Relaxed structures from a DFT study of these cases:
- an O vacancy near the interface of amorphous HfO2 on amorphous In2O3
- an O vacancy with added F near the interface of amorphous HfO2 on amorphous In2O3

They can include metastable forms and reference structures, such as a clean host or a free molecule. Learned potentials proposed many of the starting structures, and made any amorphous part.

A periodic cell (FHf40In52O158, net moment 1 μB), relaxed in r2SCAN:
251
Lattice="11 0 0 0 11 0 0 0 26.2338" pbc="T T T"
O 10.889 9.493 0.002
Hf 7.732 8.13 0.201
Hf 5.62 5.464 0.32
O 9.538 7.142 0.251
O 5.842 9.46 0.26
O -0.001 4.576 0.422
In 1.831 5.687 0.541
O 3.924 6.427 0.511
In 9.842 0.236 0.629
O 1.071 0.839 0.568
O 7.738 0.873 0.74
O 2.731 3.68 0.991
O 2.787 9.686 1.105
In 5.733 0.347 1.387
In 0.774 2.912 1.423
In 4.298 8.285 1.369
O 3.789 1.278 1.594
O 6.543 7.152 1.618
O 8.681 9.338 1.65
O 9.912 1.986 1.895
In 10.752 8.319 1.877
O 1.543 7.238 2.046
In 7.941 2.877 2.058
O 5.615 4.591 2.103
In 2.129 0.155 2.452
O 6.116 2.014 2.639
In 4.205 3.071 2.7
O 1.05 4.756 2.914
O 8.28 4.72 3.094
O 0.217 10.171 3.066
O 5.623 10.18 3.22
O 1.379 1.957 3.295
In 7.487 9.211 3.305
In 6.506 5.953 3.438
O 4.288 7.507 3.355
In 10.196 5.326 3.638
O 10.059 7.439 3.71
In 2.392 6.434 3.758
In 10.296 1.422 3.923
O 8.265 2.006 4.098
O 3.523 4.537 4.168
O 7.164 7.604 4.476
O 2.685 10.583 4.511
In 6.352 0.975 4.579
O 4.357 2.037 4.65
In 1.602 3.601 4.678
O 10.451 3.415 4.763
In 4.252 9.075 4.799
O 7.917 10.442 4.912
In 0.815 9.585 5.042
O 2.263 8.036 5.221
O 6.459 5.053 5.403
In 8.341 3.624 5.501
O 1.308 5.572 5.602
In 8.969 7.53 5.576
O 10.725 0.452 5.699
In 4.827 3.771 5.808
O 9.324 5.518 5.754
O 5.109 10.721 6.114
In 3.232 0.884 6.159
O 6.723 2.443 6.205
O 1.837 2.551 6.461
O 10.375 8.867 6.466
O 4.642 7.986 6.603
In 8.989 10.527 6.655
In 2.676 6.739 6.947
In 10.846 4.934 7.101
In 6.053 6.421 7.101
O 4.242 5.269 7.224
O 7.676 7.865 7.176
O 4.252 2.409 7.418
In 0.334 1.576 7.543
O 9.665 3.138 7.457
O 1.909 10.89 7.64
In 6.06 1.478 7.895
In 5.667 9.446 7.866
O 7.4 10.811 8.033
O 1.653 5.011 8.191
O 10.102 0.12 8.388
O 1.631 7.712 8.431
In 2.965 3.513 8.584
O 7.286 5.231 8.605
O 10.146 6.279 8.608
In 0.363 9.308 8.575
O 4.726 0.119 8.942
In 8.254 7.207 9.112
O 5.938 7.753 9.066
In 8.662 3.569 9.341
O 1.464 2.121 9.375
O 6.666 2.486 9.614
O 9.53 8.872 9.639
In 2.675 0.235 9.689
In 1.157 6.111 9.879
O 10.413 4.518 9.963
In 8.624 10.859 9.973
O 4.056 4.108 10.205
In 5.999 4.608 10.161
O 1.22 9.962 10.459
O 9.323 1.906 10.625
O 6.723 10.145 10.795
In 5.531 0.888 10.88
O 2.953 6.923 10.92
F 3.932 9.478 10.897
In 0.309 2.859 11.071
In 5.681 8.197 11.092
O 7.852 7.417 11.184
O 3.558 1.27 11.305
O 7.748 4.386 11.355
O 0.334 7.123 11.479
O 1.588 4.558 11.564
O 5.589 6.093 11.662
In 9.671 8.312 11.79
In 2.035 8.555 11.795
In 3.604 5.291 12.001
O 9.05 10.332 12.022
O 6.709 1.271 12.51
In 8.242 2.686 12.451
O 0.905 1.569 12.748
In 7.52 6.019 12.751
O 10.19 3.671 12.857
In 0.104 5.52 12.909
In 2.976 2.243 13.066
O 4.476 3.651 13.129
O 5.85 8.719 13.157
In 7.202 10.328 13.194
O 0.219 9.05 13.305
O 9.399 6.842 13.418
In 10.45 10.976 13.376
O 3.12 8.852 13.55
O 9.229 1.582 14.013
O 3.899 6.027 14.125
O 7.208 3.583 14.235
O 1.604 3.883 14.224
O 3.624 0.939 14.556
Hf 0.113 2.634 14.601
O 6.491 6.159 14.562
O 8.766 9.383 14.623
O 0.701 6.385 14.732
Hf 4.606 7.997 14.69
In 2.245 10.325 14.736
Hf 5.358 4.314 14.834
O 6.872 0.362 15.137
O 0.527 0.523 15.147
Hf 10.416 8.036 15.095
Hf 2.378 5.501 15.503
Hf 7.922 2.205 15.616
O 9.687 3.634 15.651
O 1.193 8.791 15.715
O 6.244 8.482 15.837
O 3.572 3.857 15.933
O 3.862 9.71 16.046
Hf 4.901 0.584 16.169
O 9.162 6.515 16.233
O 5.881 2.59 16.26
O 3.365 7.146 16.314
Hf 7.135 6.846 16.486
Hf 8.058 10.057 16.461
O 9.133 0.816 16.577
O 0.884 2.448 16.602
O 5.712 5.338 16.728
O 10.012 9.313 16.862
Hf 9.389 4.732 17.281
Hf 0.094 0.759 17.382
O 1.721 5.053 17.365
Hf 2.298 8.512 17.355
O 8.043 3.218 17.477
O 6.238 10.72 17.474
O 3.644 1.149 17.603
Hf 2.563 3.121 17.643
O 7.827 8.36 17.781
O 1.495 10.389 17.881
Hf 6.244 3.96 18.015
O 0.671 7.482 18.121
O 7.653 5.602 18.26
O 4.397 3.419 18.554
O 10.601 4.451 18.788
Hf 9.928 8.612 18.798
O 8.488 10.375 18.804
O 1.498 1.667 18.947
O 10.083 1.553 19.03
Hf 6.575 9.673 19.115
O 3.183 9.037 19.178
Hf 2.92 0.144 19.357
Hf 1.206 5.826 19.356
O 5.837 7.832 19.357
O 2.127 3.889 19.632
O 3.15 6.261 19.561
O 9.074 7.181 19.893
O 4.963 10.715 19.906
Hf 0.237 2.923 20.123
O 6.132 4.454 20.087
Hf 7.153 6.394 20.206
O 10.503 9.889 20.24
Hf 8.95 0.586 20.417
Hf 4.089 3.658 20.521
Hf 4.03 7.665 20.493
O 7.209 1.788 20.585
O 0.52 7.409 20.642
O 3.668 1.693 20.782
O 7.192 10.231 21.052
O 0.287 4.901 21.184
O 1.935 10.742 21.203
O 9.585 2.477 21.338
O 8.432 5.124 21.286
Hf 5.627 0.766 21.526
O 5.487 6.646 21.494
Hf 0.856 9.088 21.716
Hf 7.454 3.476 21.827
Hf 9.913 6.518 21.828
O 1.093 2.458 21.988
O 3.2 4.713 21.979
O 7.81 7.585 21.983
O 2.799 8.061 22.034
O 5.377 2.838 22.148
O 9.338 0.111 22.368
O 10.025 8.512 22.628
O 4.268 10.915 22.727
Hf 2.48 1.054 22.812
Hf 8.058 9.548 22.875
Hf 1.327 4.435 23.015
O 6.467 4.773 23.192
O 0.669 6.452 23.2
Hf 10.241 1.777 23.28
Hf 6.49 6.796 23.361
O 6.799 0.311 23.519
O 8.219 2.768 23.512
Hf 4.449 4.388 23.611
O 6.172 8.825 23.633
O 0.826 0.589 23.824
O 3 2.813 23.81
O 1.171 9.033 23.807
O 9.235 6.266 23.885
O 4.567 6.429 23.949
O 10.767 3.644 24.009
Hf 2.638 7.305 23.992
O 2.508 5.219 24.509
Hf 5.045 10.298 24.531
Hf 10.489 7.862 24.669
O 8.601 9.004 24.787
O 3.155 0.425 24.861
O 3.538 8.903 24.916
O 9.372 1.116 25.02
Hf 7.446 1.765 25.103
In 9.419 4.746 25.331
O 6.91 6.549 25.395
O 4.997 3.869 25.501
Hf 1.79 10.091 25.544
O 5.498 1.12 25.582
O 1.294 7.368 25.595
In 3.552 2.237 25.873
O 7.846 3.608 26.198

A periodic cell (FHf40In52O158, charge +1), relaxed in r2SCAN:
251
Lattice="11 0 0 0 11 0 0 0 26.2338" pbc="T T T"
O 10.881 9.489 0.015
Hf 7.726 8.125 0.232
Hf 5.628 5.458 0.332
O 9.536 7.137 0.27
O 5.825 9.443 0.282
O 10.995 4.576 0.461
O 3.921 6.399 0.515
In 9.831 0.217 0.638
O 1.07 0.843 0.552
In 1.83 5.681 0.56
O 7.743 0.848 0.745
O 2.74 3.667 0.988
O 2.763 9.707 1.088
In 4.233 8.276 1.328
In 5.74 0.32 1.395
In 0.786 2.884 1.38
O 3.804 1.268 1.601
O 6.546 7.135 1.64
O 8.668 9.299 1.71
O 9.925 1.973 1.886
In 10.749 8.311 1.889
In 7.96 2.867 2.026
O 1.567 7.273 2.032
O 5.652 4.567 2.104
In 2.126 0.156 2.438
O 6.136 2.004 2.627
In 4.229 3.061 2.691
O 8.375 4.748 2.916
O 1.119 4.798 2.926
O 0.187 10.208 3.053
O 1.402 1.963 3.269
O 4.23 7.552 3.321
O 5.624 10.188 3.274
In 6.635 5.883 3.411
In 7.458 9.157 3.364
In 10.227 5.3 3.609
In 2.389 6.463 3.763
O 10.236 7.432 3.801
In 10.318 1.42 3.904
O 8.287 2.045 4.089
O 3.593 4.487 4.187
In 6.387 0.981 4.537
O 7.325 7.492 4.48
O 2.634 10.576 4.5
In 1.669 3.586 4.638
O 4.384 1.948 4.662
O 10.522 3.404 4.761
In 4.22 9.071 4.779
O 7.856 10.454 4.936
In 0.768 9.571 5.011
O 2.249 8.045 5.297
O 6.549 4.902 5.354
In 8.389 3.541 5.574
O 1.435 5.543 5.627
O 10.666 0.487 5.707
O 9.365 5.437 5.722
In 9.114 7.47 5.657
In 4.889 3.659 5.814
In 3.164 0.86 6.141
O 6.749 2.308 6.26
O 4.933 10.585 6.27
O 4.759 7.748 6.396
O 1.834 2.605 6.494
O 10.357 8.973 6.473
In 8.901 10.546 6.689
In 2.814 6.688 6.935
In 10.954 4.864 7.02
In 6.191 6.3 7
O 7.721 7.753 7.16
O 4.361 5.129 7.258
O 9.68 3.143 7.439
In 0.293 1.587 7.514
O 4.234 2.269 7.45
O 1.792 10.913 7.648
In 5.998 1.249 7.886
In 5.163 9.218 7.952
O 10.275 6.659 8.064
O 7.342 10.666 8.133
O 1.779 5.137 8.208
F 3.013 8.312 8.307
O 10.031 0.174 8.419
O 0.555 7.332 8.406
In 3.039 3.55 8.533
O 7.399 5.203 8.615
In 0.311 9.422 8.575
In 8.185 7.301 9.12
O 5.925 7.674 9.101
O 4.603 10.961 9.088
In 8.694 3.509 9.346
O 1.479 2.188 9.373
O 6.588 2.391 9.58
In 2.592 0.361 9.662
O 9.512 8.89 9.703
O 10.517 4.376 9.866
In 0.99 5.848 9.974
In 8.521 10.82 10.009
In 6.037 4.53 10.12
O 4.049 4.186 10.203
O 1.36 9.868 10.39
O 9.293 1.848 10.633
In 5.515 0.887 10.898
O 6.568 10.035 10.925
In 0.284 2.821 11.108
O 7.898 7.337 11.201
O 3.458 7.355 11.203
In 5.601 8.019 11.166
O 7.824 4.298 11.288
O 3.535 1.156 11.381
O 0.441 7.096 11.498
O 1.688 4.66 11.631
O 5.723 5.922 11.705
In 9.683 8.278 11.813
In 1.956 8.579 11.931
In 3.691 5.39 12.027
O 8.993 10.3 12.048
In 8.243 2.626 12.443
O 6.7 1.238 12.513
O 0.927 1.598 12.786
O 10.201 3.687 12.847
In 7.63 5.896 12.756
In 0.18 5.497 13.041
In 2.98 2.27 13.077
O 4.447 3.69 13.151
O 5.814 8.628 13.196
In 7.117 10.27 13.183
O 0.204 9.035 13.284
O 9.468 6.812 13.431
In 10.298 10.89 13.54
O 3.138 9.08 13.554
O 9.236 1.609 14.031
O 7.198 3.518 14.191
O 3.956 6.101 14.171
O 1.556 3.968 14.261
O 3.626 1.033 14.619
Hf 0.109 2.642 14.615
O 6.672 6.044 14.596
O 8.805 9.406 14.635
Hf 5.392 4.324 14.84
O 0.763 6.451 14.8
Hf 4.53 8.109 14.752
In 2.237 10.448 14.816
O 6.874 0.358 15.138
O 0.483 0.546 15.175
Hf 10.436 8.027 15.167
Hf 7.922 2.22 15.63
Hf 2.429 5.52 15.556
O 9.675 3.656 15.651
O 1.2 8.853 15.716
O 6.226 8.467 15.824
O 3.579 3.867 15.942
O 3.867 9.764 16.075
Hf 4.915 0.636 16.203
O 5.889 2.617 16.267
O 9.202 6.546 16.269
O 3.35 7.2 16.355
Hf 7.136 6.844 16.476
Hf 8.056 10.077 16.487
O 9.127 0.831 16.587
O 0.888 2.461 16.609
O 5.689 5.365 16.736
O 10.017 9.335 16.886
Hf 9.39 4.748 17.297
Hf 0.084 0.788 17.421
O 1.74 5.07 17.393
Hf 2.259 8.539 17.396
O 8.037 3.239 17.483
O 6.246 10.739 17.487
O 3.65 1.176 17.636
Hf 2.565 3.131 17.667
O 7.818 8.377 17.774
O 1.499 10.424 17.887
Hf 6.242 3.992 18.029
O 0.654 7.493 18.123
O 7.65 5.621 18.26
O 4.398 3.444 18.567
O 10.606 4.461 18.793
Hf 9.912 8.624 18.82
O 8.487 10.386 18.812
O 10.068 1.576 19.045
O 1.488 1.684 18.961
Hf 6.572 9.681 19.131
O 3.167 9.057 19.198
Hf 2.921 0.161 19.384
Hf 1.208 5.834 19.378
O 5.834 7.844 19.37
O 3.144 6.284 19.574
O 2.129 3.899 19.651
O 9.055 7.197 19.908
O 4.963 10.723 19.919
Hf 0.232 2.937 20.145
O 6.133 4.468 20.097
Hf 7.144 6.405 20.226
O 10.501 9.904 20.249
Hf 8.945 0.594 20.436
Hf 4.092 3.666 20.538
Hf 4.028 7.683 20.511
O 7.208 1.794 20.596
O 0.505 7.42 20.644
O 3.663 1.701 20.797
O 7.197 10.233 21.061
O 0.284 4.906 21.192
O 1.927 10.752 21.214
O 8.435 5.127 21.289
O 9.585 2.481 21.355
Hf 5.633 0.77 21.544
O 5.479 6.659 21.508
Hf 0.85 9.095 21.729
Hf 7.456 3.483 21.838
Hf 9.906 6.522 21.842
O 1.089 2.463 22.005
O 3.199 4.721 21.989
O 7.806 7.582 22.004
O 2.787 8.071 22.045
O 5.378 2.843 22.157
O 9.338 0.113 22.383
O 10.018 8.515 22.64
O 4.264 10.91 22.73
Hf 2.485 1.062 22.82
Hf 8.058 9.548 22.892
Hf 1.325 4.437 23.029
O 6.466 4.781 23.196
O 0.67 6.454 23.198
Hf 10.242 1.78 23.295
Hf 6.481 6.802 23.38
O 6.792 0.314 23.517
O 8.219 2.76 23.516
Hf 4.448 4.394 23.623
O 6.166 8.83 23.641
O 0.83 0.587 23.837
O 3.005 2.816 23.816
O 1.16 9.03 23.818
O 9.241 6.264 23.902
O 10.77 3.645 24.034
O 4.561 6.434 23.961
Hf 2.626 7.302 24.002
O 2.506 5.217 24.518
Hf 5.036 10.295 24.535
Hf 10.481 7.859 24.684
O 8.589 9.002 24.808
O 3.16 0.43 24.859
O 3.526 8.901 24.934
O 9.374 1.108 25.028
Hf 7.449 1.754 25.102
In 9.423 4.753 25.355
O 6.91 6.55 25.41
O 5.01 3.865 25.506
Hf 1.77 10.115 25.528
O 5.505 1.105 25.593
O 1.278 7.346 25.598
In 3.575 2.234 25.874
O 7.849 3.591 26.181

A periodic cell (FHf40In52O158, charge +1), relaxed in r2SCAN:
251
Lattice="11 0 0 0 11 0 0 0 26.2338" pbc="T T T"
O 10.886 9.494 0.013
Hf 7.729 8.134 0.219
Hf 5.649 5.446 0.335
O 9.54 7.139 0.261
O 5.843 9.445 0.274
O 0.008 4.582 0.439
In 1.843 5.687 0.525
O 3.945 6.401 0.523
In 9.843 0.231 0.63
O 1.081 0.839 0.563
O 7.744 0.874 0.751
O 2.743 3.672 0.995
O 2.785 9.683 1.102
In 4.283 8.273 1.347
In 5.748 0.323 1.4
In 0.786 2.904 1.404
O 3.805 1.262 1.597
O 6.575 7.128 1.641
O 8.68 9.321 1.685
O 9.931 1.983 1.886
In 10.746 8.308 1.886
In 7.951 2.849 2.046
O 1.549 7.243 2.032
O 5.641 4.566 2.114
In 2.139 0.149 2.442
O 6.124 1.995 2.657
In 4.217 3.057 2.69
O 1.076 4.769 2.926
O 8.326 4.691 3.051
O 0.207 10.191 3.054
O 5.654 10.155 3.247
O 1.405 1.951 3.284
O 4.278 7.511 3.336
In 6.58 5.906 3.432
In 7.511 9.148 3.358
In 10.211 5.33 3.633
In 2.406 6.424 3.731
O 10.135 7.458 3.785
In 10.324 1.405 3.904
O 8.288 1.966 4.086
O 3.554 4.507 4.176
O 7.254 7.519 4.512
O 2.672 10.546 4.502
In 6.364 0.928 4.561
O 4.344 1.974 4.647
In 1.635 3.582 4.654
O 10.49 3.392 4.765
In 4.248 9.046 4.792
In 0.793 9.542 5.002
O 7.892 10.41 4.958
O 2.262 8.004 5.237
O 6.49 4.96 5.382
In 8.357 3.56 5.485
O 1.346 5.542 5.617
O 10.729 0.464 5.697
O 9.323 5.45 5.705
In 9.03 7.479 5.701
In 4.859 3.678 5.794
In 3.2 0.853 6.13
O 6.728 2.362 6.206
O 5.085 10.658 6.156
O 1.84 2.614 6.505
O 4.692 7.85 6.533
O 10.386 8.917 6.469
In 8.995 10.555 6.667
In 2.753 6.677 6.902
In 10.89 4.847 7.035
In 6.106 6.313 7.051
O 4.287 5.151 7.226
O 7.585 7.902 7.185
O 4.238 2.296 7.439
O 9.658 3.101 7.425
In 0.329 1.567 7.532
O 1.859 10.91 7.598
In 5.678 9.312 7.831
In 6.031 1.339 7.857
O 9.94 6.541 8.073
O 7.403 10.735 8.092
O 1.734 5.141 8.194
F 2.386 8.18 8.307
O 10.113 0.104 8.414
In 3.005 3.555 8.516
O 0.21 7.163 8.452
O 7.335 5.212 8.6
In 0.369 9.29 8.568
O 4.707 10.939 8.985
O 5.906 7.673 9.124
In 8.137 7.286 9.152
In 8.695 3.512 9.327
O 1.515 2.147 9.376
In 2.664 0.296 9.58
O 6.626 2.412 9.567
O 9.506 8.873 9.718
O 10.534 4.338 9.837
In 0.979 5.84 9.983
In 8.61 10.814 10.015
In 6.026 4.518 10.138
O 4.035 4.175 10.19
O 1.378 9.867 10.37
O 9.312 1.835 10.615
In 5.578 0.834 10.822
O 6.634 10.007 10.876
In 0.31 2.807 11.098
O 7.883 7.331 11.237
O 3.457 7.356 11.209
In 5.587 8.01 11.173
O 3.599 1.057 11.315
O 7.835 4.296 11.269
O 0.451 7.097 11.516
O 1.685 4.658 11.628
O 5.715 5.905 11.721
In 9.681 8.266 11.826
In 1.952 8.589 11.928
In 3.677 5.387 12.027
O 9.004 10.298 12.07
In 8.256 2.618 12.422
O 6.698 1.236 12.477
O 1.008 1.65 12.788
O 10.206 3.68 12.823
In 7.636 5.872 12.767
In 3.064 2.186 12.985
O 4.43 3.683 13.145
In 0.189 5.495 13.062
O 5.794 8.657 13.184
In 7.11 10.277 13.169
O 0.199 9.031 13.299
O 9.472 6.797 13.444
O 3.128 9.076 13.557
In 10.242 10.846 13.63
O 9.245 1.619 14.02
O 7.193 3.525 14.166
O 3.964 6.1 14.177
O 1.503 4.053 14.294
O 3.654 1.02 14.595
Hf 0.132 2.655 14.593
O 6.673 6.047 14.6
O 8.794 9.401 14.645
Hf 5.381 4.33 14.835
O 0.775 6.496 14.81
Hf 4.526 8.117 14.756
In 2.24 10.458 14.808
O 6.879 0.367 15.127
O 0.494 0.561 15.169
Hf 10.445 8.023 15.182
Hf 7.929 2.235 15.615
O 9.676 3.658 15.639
Hf 2.427 5.535 15.561
O 1.195 8.885 15.729
O 6.227 8.475 15.818
O 3.573 3.873 15.937
O 3.867 9.776 16.075
Hf 4.918 0.645 16.198
O 5.891 2.629 16.253
O 9.202 6.549 16.274
O 3.353 7.221 16.356
Hf 7.135 6.85 16.476
Hf 8.05 10.087 16.493
O 9.13 0.838 16.574
O 0.892 2.471 16.602
O 5.684 5.371 16.733
O 10.014 9.349 16.891
Hf 9.393 4.748 17.288
Hf 0.085 0.804 17.42
O 1.742 5.083 17.398
Hf 2.26 8.557 17.397
O 8.036 3.244 17.474
O 6.245 10.749 17.483
O 3.646 1.187 17.625
Hf 2.564 3.144 17.664
O 7.815 8.386 17.774
O 1.494 10.439 17.899
Hf 6.242 3.999 18.025
O 0.653 7.506 18.12
O 7.65 5.625 18.256
O 4.398 3.451 18.564
O 10.605 4.471 18.791
Hf 9.913 8.636 18.821
O 8.482 10.399 18.81
O 10.066 1.589 19.043
O 1.487 1.701 18.959
Hf 6.569 9.694 19.132
O 3.171 9.072 19.198
Hf 2.92 0.177 19.383
Hf 1.206 5.846 19.376
O 5.834 7.856 19.367
O 3.143 6.294 19.573
O 2.129 3.913 19.652
O 9.056 7.206 19.904
O 4.964 10.74 19.915
Hf 0.232 2.95 20.145
O 6.132 4.477 20.094
Hf 7.145 6.413 20.22
O 10.496 9.918 20.251
Hf 8.943 0.607 20.434
Hf 4.09 3.68 20.536
Hf 4.029 7.693 20.505
O 7.206 1.807 20.596
O 0.504 7.435 20.642
O 3.664 1.715 20.794
O 7.194 10.246 21.061
O 0.283 4.919 21.192
O 1.926 10.767 21.212
O 8.433 5.139 21.288
O 9.582 2.494 21.354
Hf 5.629 0.786 21.543
O 5.481 6.668 21.502
Hf 0.85 9.11 21.726
Hf 7.455 3.495 21.839
Hf 9.905 6.535 21.84
O 1.089 2.478 22.003
O 3.197 4.731 21.993
O 7.807 7.595 21.999
O 2.788 8.085 22.037
O 5.375 2.857 22.157
O 9.334 0.127 22.382
O 10.02 8.528 22.638
O 4.264 10.924 22.731
Hf 2.478 1.07 22.824
Hf 8.059 9.56 22.889
Hf 1.323 4.449 23.027
O 6.464 4.792 23.197
O 0.672 6.468 23.2
Hf 10.239 1.793 23.295
Hf 6.479 6.813 23.373
O 6.793 0.329 23.52
O 8.214 2.78 23.523
Hf 4.448 4.4 23.623
O 6.17 8.842 23.638
O 0.823 0.603 23.834
O 3.003 2.824 23.821
O 1.167 9.047 23.812
O 9.243 6.277 23.897
O 4.557 6.443 23.948
O 10.765 3.66 24.026
Hf 2.632 7.317 23.99
O 2.504 5.229 24.523
Hf 5.04 10.306 24.533
Hf 10.487 7.872 24.678
O 8.597 9.013 24.803
O 3.155 0.43 24.863
O 3.538 8.907 24.924
O 9.368 1.126 25.03
Hf 7.443 1.773 25.106
In 9.421 4.764 25.353
O 6.906 6.561 25.403
O 5.01 3.865 25.505
Hf 1.786 10.098 25.546
O 5.504 1.111 25.598
O 1.295 7.378 25.596
In 3.567 2.233 25.877
O 7.838 3.62 26.202

A periodic cell (FHf40In52O158, charge +2, net moment 1 μB), relaxed in r2SCAN:
251
Lattice="11 0 0 0 11 0 0 0 26.2338" pbc="T T T"
O 10.878 9.46 0.028
Hf 7.718 8.123 0.204
Hf 5.593 5.446 0.322
O 9.524 7.141 0.301
O 5.848 9.461 0.259
O 10.98 4.54 0.472
In 1.849 5.602 0.48
In 9.793 0.18 0.607
O 1.085 0.771 0.551
O 3.894 6.398 0.58
O 7.729 0.857 0.729
O 2.715 3.62 0.985
O 2.709 9.543 1.189
In 0.761 2.786 1.264
In 5.761 0.324 1.391
In 4.372 8.275 1.37
O 3.804 1.219 1.587
O 6.495 7.191 1.653
O 8.642 9.335 1.688
O 9.911 1.931 1.849
In 10.654 8.352 1.907
In 7.952 2.865 2.026
O 5.619 4.572 2.103
O 1.48 7.195 2.063
In 2.139 0.138 2.447
O 6.128 2.001 2.639
In 4.208 3.038 2.677
O 8.322 4.753 2.94
O 1.126 5.058 2.887
O 0.2 10.208 3.063
O 1.416 2.023 3.207
O 5.631 10.155 3.238
In 6.58 5.911 3.415
O 4.269 7.544 3.376
In 7.482 9.153 3.375
In 10.175 5.373 3.59
In 2.487 6.465 3.831
O 10.127 7.491 3.789
In 10.325 1.428 3.87
O 8.294 2.035 4.082
O 3.549 4.504 4.161
O 7.273 7.509 4.513
O 2.656 10.586 4.503
In 6.366 0.961 4.554
O 4.352 1.99 4.635
O 10.52 3.455 4.604
In 1.632 3.623 4.625
In 4.244 9.097 4.819
O 7.89 10.457 4.932
In 0.787 9.591 5.028
O 2.258 8.051 5.278
O 6.506 4.966 5.366
In 8.371 3.578 5.516
O 1.384 5.553 5.643
O 10.711 0.51 5.677
O 9.359 5.452 5.689
In 9.042 7.483 5.723
In 4.866 3.695 5.789
In 3.195 0.887 6.133
O 6.73 2.374 6.209
O 5.077 10.682 6.155
O 1.82 2.635 6.467
O 4.695 7.874 6.542
O 10.371 8.954 6.467
In 8.979 10.586 6.657
In 6.117 6.331 7.043
In 2.775 6.714 6.952
In 10.916 4.883 7.073
O 4.308 5.172 7.216
O 7.585 7.917 7.184
O 4.23 2.323 7.428
O 9.666 3.127 7.373
In 0.334 1.584 7.528
O 1.85 10.927 7.586
In 6.022 1.359 7.861
In 5.672 9.331 7.852
O 9.942 6.583 8.049
O 7.394 10.751 8.083
O 1.77 5.179 8.213
F 2.397 8.216 8.341
O 10.102 0.131 8.402
O 0.219 7.189 8.436
In 3.017 3.574 8.532
O 7.348 5.226 8.59
In 0.356 9.316 8.579
O 4.699 10.964 8.979
O 5.905 7.681 9.126
In 8.134 7.306 9.156
In 8.698 3.526 9.314
O 1.522 2.164 9.36
In 2.659 0.308 9.582
O 6.63 2.431 9.561
O 9.503 8.892 9.715
O 10.56 4.346 9.758
In 0.988 5.87 9.991
In 8.603 10.833 10.015
In 6.038 4.539 10.139
O 4.049 4.188 10.195
O 1.371 9.888 10.376
O 9.318 1.859 10.598
In 5.576 0.852 10.827
O 6.628 10.021 10.862
In 0.316 2.83 11.087
O 7.884 7.346 11.238
O 3.448 7.356 11.203
In 5.581 8.02 11.177
O 3.596 1.075 11.311
O 7.851 4.317 11.26
O 0.444 7.112 11.518
O 1.68 4.667 11.619
O 5.718 5.918 11.723
In 9.678 8.283 11.831
In 1.952 8.601 11.93
In 3.679 5.392 12.033
O 9.004 10.314 12.065
In 8.262 2.635 12.418
O 6.711 1.247 12.47
O 1.005 1.662 12.779
O 10.209 3.694 12.805
In 7.637 5.886 12.77
In 3.06 2.191 12.993
O 4.43 3.686 13.145
In 0.191 5.505 13.068
O 5.796 8.668 13.183
In 7.112 10.287 13.169
O 0.201 9.04 13.299
O 9.473 6.807 13.446
O 3.131 9.072 13.559
In 10.246 10.856 13.626
O 9.251 1.63 14.015
O 7.196 3.528 14.165
O 3.962 6.102 14.179
O 1.507 4.058 14.289
O 3.656 1.018 14.595
Hf 0.136 2.66 14.589
O 6.668 6.051 14.6
O 8.795 9.409 14.637
Hf 5.384 4.329 14.835
O 0.774 6.496 14.819
Hf 4.532 8.119 14.759
In 2.244 10.453 14.812
O 6.88 0.369 15.126
O 0.5 0.565 15.166
Hf 10.442 8.025 15.179
Hf 7.933 2.236 15.612
O 9.68 3.663 15.635
Hf 2.43 5.536 15.565
O 1.193 8.883 15.734
O 6.24 8.476 15.818
O 3.572 3.87 15.938
O 3.873 9.773 16.076
Hf 4.921 0.644 16.197
O 5.895 2.629 16.255
O 9.202 6.548 16.278
O 3.357 7.221 16.36
Hf 7.137 6.844 16.477
Hf 8.047 10.083 16.488
O 9.132 0.832 16.569
O 0.892 2.475 16.601
O 5.688 5.366 16.734
O 10.007 9.335 16.888
Hf 9.399 4.745 17.29
Hf 0.088 0.802 17.412
O 1.751 5.084 17.408
Hf 2.256 8.55 17.401
O 8.043 3.241 17.473
O 6.246 10.743 17.483
O 3.648 1.183 17.627
Hf 2.567 3.139 17.661
O 7.81 8.378 17.786
O 1.495 10.433 17.898
Hf 6.246 3.992 18.023
O 0.654 7.503 18.143
O 7.652 5.619 18.262
O 4.399 3.449 18.566
O 10.61 4.462 18.798
Hf 9.901 8.626 18.816
O 8.481 10.39 18.81
O 10.068 1.572 19.042
O 1.488 1.692 18.957
Hf 6.567 9.681 19.129
O 3.166 9.052 19.209
Hf 2.919 0.165 19.377
Hf 1.212 5.836 19.385
O 5.835 7.842 19.391
O 3.154 6.265 19.607
O 2.128 3.899 19.66
O 9.071 7.184 19.913
O 4.96 10.729 19.91
Hf 0.232 2.936 20.14
O 6.138 4.465 20.1
Hf 7.15 6.399 20.221
O 10.492 9.89 20.261
Hf 8.944 0.589 20.431
Hf 4.085 3.675 20.532
Hf 4.031 7.68 20.522
O 7.207 1.787 20.599
O 0.525 7.41 20.678
O 3.666 1.705 20.793
O 7.189 10.225 21.062
O 0.281 4.901 21.207
O 1.929 10.745 21.212
O 8.432 5.128 21.303
O 9.584 2.476 21.352
Hf 5.622 0.773 21.532
O 5.484 6.645 21.527
Hf 0.849 9.094 21.739
Hf 7.458 3.477 21.833
Hf 9.909 6.519 21.845
O 1.09 2.458 22.007
O 3.197 4.712 22.014
O 7.815 7.578 22.008
O 2.801 8.064 22.07
O 5.377 2.844 22.159
O 9.331 0.106 22.381
O 10.026 8.507 22.66
O 4.265 10.907 22.733
Hf 2.473 1.04 22.821
Hf 8.058 9.539 22.885
Hf 1.321 4.424 23.026
O 6.475 4.76 23.221
O 0.663 6.436 23.236
Hf 10.245 1.764 23.282
Hf 6.492 6.78 23.379
O 6.795 0.301 23.521
O 8.229 2.766 23.518
Hf 4.46 4.363 23.62
O 6.177 8.808 23.657
O 0.819 0.563 23.818
O 3.016 2.784 23.828
O 1.172 9.003 23.842
O 9.228 6.256 23.92
O 4.572 6.401 24
Hf 2.642 7.285 24.009
O 10.784 3.621 24.052
O 2.499 5.194 24.54
Hf 5.042 10.285 24.525
Hf 10.486 7.836 24.694
O 8.602 9.001 24.814
O 3.146 0.372 24.884
O 9.371 1.104 25.021
O 3.548 8.867 24.961
Hf 7.443 1.747 25.084
In 9.408 4.71 25.335
O 6.901 6.538 25.431
O 4.988 3.849 25.522
O 5.496 1.103 25.578
O 1.298 7.343 25.636
Hf 1.797 10.029 25.569
In 3.581 2.193 25.862
O 7.836 3.582 26.185
